Relaxed crystal structures

La3Zn3Si2 (Cmcm), relaxed in r2SCAN:
{"group": "Cmcm", "cell": {"a": 4.2, "b": 11.592, "c": 15.806}, "sites": [["La", "4c", 0, 0.0522, 0.25], ["La", "8f", 0, 0.349, 0.0915], ["Zn", "4c", 0, 0.772, 0.25], ["Zn", "8f", 0, 0.0749, 0.0528], ["Si", "8f", 0, 0.3552, 0.6164]]}

Lu3Mn2Si3 (Cmcm), relaxed in r2SCAN:
{"group": "Cmcm", "cell": {"a": 4.082, "b": 10.613, "c": 13.544}, "sites": [["Lu", "4c", 0, 0.1416, 0.25], ["Lu", "8f", 0, 0.4285, 0.1146], ["Si", "4c", 0, 0.8408, 0.25], ["Si", "8f", 0, 0.1069, 0.0398], ["Mn", "8f", 0, 0.2816, 0.5848]]}

Li2Lu3Si3 (Cmcm), relaxed in r2SCAN:
{"group": "Cmcm", "cell": {"a": 4.096, "b": 10.833, "c": 13.71}, "sites": [["Lu", "4c", 0, 0.137, 0.25], ["Lu", "8f", 0, 0.4257, 0.1166], ["Si", "4c", 0, 0.8325, 0.25], ["Si", "8f", 0, 0.0954, 0.0441], ["Li", "8f", 0, 0.2808, 0.5797]]}

Lu3Be2Si3 (Cmcm), relaxed in r2SCAN:
{"group": "Cmcm", "cell": {"a": 3.96, "b": 10.055, "c": 13.491}, "sites": [["Lu", "4c", 0, 0.1392, 0.25], ["Lu", "8f", 0, 0.4235, 0.1108], ["Si", "4c", 0, 0.8433, 0.25], ["Si", "8f", 0, 0.1279, 0.0432], ["Be", "8f", 0, 0.2805, 0.5986]]}

Yb3Mg2Si3 (Cmcm), relaxed in r2SCAN:
{"group": "Cmcm", "cell": {"a": 4.303, "b": 11.521, "c": 14.197}, "sites": [["Yb", "4c", 0, 0.145, 0.25], ["Yb", "8f", 0, 0.4358, 0.1221], ["Si", "4c", 0, 0.8342, 0.25], ["Si", "8f", 0, 0.0913, 0.0422], ["Mg", "8f", 0, 0.2775, 0.58]]}

Lu3Be2Si3 (Cmcm), relaxed in r2SCAN:
{"group": "Cmcm", "cell": {"a": 3.811, "b": 10.175, "c": 14.203}, "sites": [["Lu", "4c", 0, 0.0611, 0.25], ["Lu", "8f", 0, 0.3573, 0.0958], ["Si", "4c", 0, 0.7789, 0.25], ["Si", "8f", 0, 0.0809, 0.0572], ["Be", "8f", 0, 0.3554, 0.62]]}

Lu3Cr2Si3 (Cmcm), relaxed in r2SCAN:
{"group": "Cmcm", "cell": {"a": 4.1, "b": 10.853, "c": 13.5}, "sites": [["Lu", "4c", 0, 0.1428, 0.25], ["Lu", "8f", 0, 0.4283, 0.1164], ["Si", "4c", 0, 0.8363, 0.25], ["Si", "8f", 0, 0.1024, 0.0381], ["Cr", "8f", 0, 0.2802, 0.582]]}

Ca2LuBe2Si3 (Cmcm), relaxed in PBEsol:
{"group": "Cmcm", "cell": {"a": 3.878, "b": 10.59, "c": 14.628}, "sites": [["Lu", "4c", 0, 0.0496, 0.25], ["Ca", "8f", 0, 0.3491, 0.0966], ["Si", "4c", 0, 0.7579, 0.25], ["Si", "8f", 0, 0.074, 0.0598], ["Be", "8f", 0, 0.3696, 0.6229]]}

Lu3Be2Si3 (Cmcm), relaxed in PBEsol:
{"group": "Cmcm", "cell": {"a": 3.78, "b": 10.08, "c": 14.092}, "sites": [["Lu", "4c", 0, 0.064, 0.25], ["Lu", "8f", 0, 0.36, 0.0959], ["Si", "4c", 0, 0.7824, 0.25], ["Si", "8f", 0, 0.0829, 0.0568], ["Be", "8f", 0, 0.3521, 0.6196]]}

Ca3Be2Si3 (Cmcm), relaxed in PBEsol:
{"group": "Cmcm", "cell": {"a": 3.904, "b": 10.809, "c": 14.844}, "sites": [["Ca", "4c", 0, 0.0377, 0.25], ["Ca", "8f", 0, 0.3463, 0.094], ["Si", "4c", 0, 0.7516, 0.25], ["Si", "8f", 0, 0.0738, 0.0587], ["Be", "8f", 0, 0.367, 0.619]]}

Lu3Fe2AlSi2 (Cmcm), relaxed in r2SCAN:
{"group": "Cmcm", "cell": {"a": 4.111, "b": 10.341, "c": 13.715}, "sites": [["Lu", "4c", 0, 0.1301, 0.25], ["Lu", "8f", 0, 0.4201, 0.1079], ["Al", "4c", 0, 0.8292, 0.25], ["Si", "8f", 0, 0.1182, 0.0402], ["Fe", "8f", 0, 0.2875, 0.5827]]}

Lu3Fe2Si2As (Cmcm), relaxed in r2SCAN:
{"group": "Cmcm", "cell": {"a": 3.92, "b": 10.872, "c": 13.327}, "sites": [["Lu", "4c", 0, 0.1406, 0.25], ["Lu", "8f", 0, 0.4304, 0.1169], ["As", "4c", 0, 0.8295, 0.25], ["Si", "8f", 0, 0.101, 0.0411], ["Fe", "8f", 0, 0.2802, 0.5662]]}

Lu2ScFe2Si3 (Cmcm), relaxed in r2SCAN:
{"group": "Cmcm", "cell": {"a": 4.054, "b": 10.115, "c": 13.258}, "sites": [["Sc", "4c", 0, 0.138, 0.25], ["Lu", "8f", 0, 0.4187, 0.1132], ["Si", "4c", 0, 0.8252, 0.25], ["Si", "8f", 0, 0.1181, 0.0413], ["Fe", "8f", 0, 0.287, 0.5855]]}

Lu3Fe2Si3 (Cmcm), relaxed in PBEsol:
{"group": "Cmcm", "cell": {"a": 3.987, "b": 10.108, "c": 13.136}, "sites": [["Lu", "4c", 0, 0.1352, 0.25], ["Lu", "8f", 0, 0.4198, 0.1126], ["Si", "4c", 0, 0.8258, 0.25], ["Si", "8f", 0, 0.121, 0.0396], ["Fe", "8f", 0, 0.286, 0.5813]]}
